Relaxed structures: F-43m InP(110) on I-42d SiO2(100)

3 cells of InP(110) on 2 of SiO2(100), with [1-1-2] along [001]; the film is strained by +1.2% and −4.2% in the plane and +1.1% along its normal. The learned potential PET-MAD placed the film on the substrate, for up to three pairs of terminations. DFT then relaxed up to 6 Å on each side of the interface, with the rest of the substrate held and the rest of the film rigid, and the same atoms of each slab alone.

The strained slab of F-43m InP(110) alone (33 In and 33 P atoms), relaxed in r2SCAN+rVV10:
66
Lattice="0 7.2981 0 -9.7713 0 0 0 0 34.56" pbc="T T F"
P -0.131 0.354 6.527
P -3.388 2.787 6.528
P -6.645 5.22 6.527
In -7.515 0.163 7.204
In -1.001 2.595 7.204
In -4.258 5.028 7.204
In -4.037 1.743 8.777
In -7.294 4.175 8.776
In -0.78 6.608 8.777
P -6.547 1.737 8.901
P -0.033 4.17 8.901
P -3.29 6.603 8.901
P -0.041 0.49 10.945
P -3.297 2.923 10.946
P -6.555 5.355 10.945
In -7.295 0.496 11.003
In -0.78 2.929 11.003
In -4.038 5.362 11.003
P -6.54 1.737 13.074
In -4.034 1.734 13.074
In -7.291 4.167 13.074
P -0.026 4.17 13.074
P -3.283 6.602 13.074
In -0.776 6.6 13.074
In -7.291 0.518 15.177
P -0.026 0.521 15.177
P -3.283 2.953 15.177
In -0.776 2.951 15.177
P -6.54 5.386 15.177
In -4.034 5.383 15.177
P -6.54 1.737 17.28
In -4.034 1.734 17.28
In -7.291 4.167 17.28
P -0.026 4.17 17.28
P -3.283 6.602 17.28
In -0.776 6.6 17.28
In -7.291 0.518 19.383
P -0.026 0.521 19.383
P -3.283 2.953 19.383
In -0.776 2.951 19.383
P -6.54 5.386 19.383
In -4.034 5.383 19.383
P -6.54 1.737 21.486
In -4.034 1.734 21.486
In -7.291 4.167 21.486
P -0.026 4.17 21.486
P -3.283 6.602 21.486
In -0.776 6.6 21.486
In -7.296 0.496 23.552
P -0.04 0.491 23.611
P -3.297 2.924 23.611
In -0.781 2.928 23.552
P -6.554 5.356 23.611
In -4.039 5.361 23.552
P -6.546 1.729 25.661
P -0.032 4.162 25.661
P -3.289 6.594 25.661
In -4.042 1.73 25.771
In -7.299 4.163 25.771
In -0.785 6.595 25.771
In -7.513 0.157 27.348
In -0.999 2.59 27.348
In -4.256 5.022 27.348
P -0.124 0.355 28.025
P -3.381 2.788 28.025
P -6.638 5.221 28.025
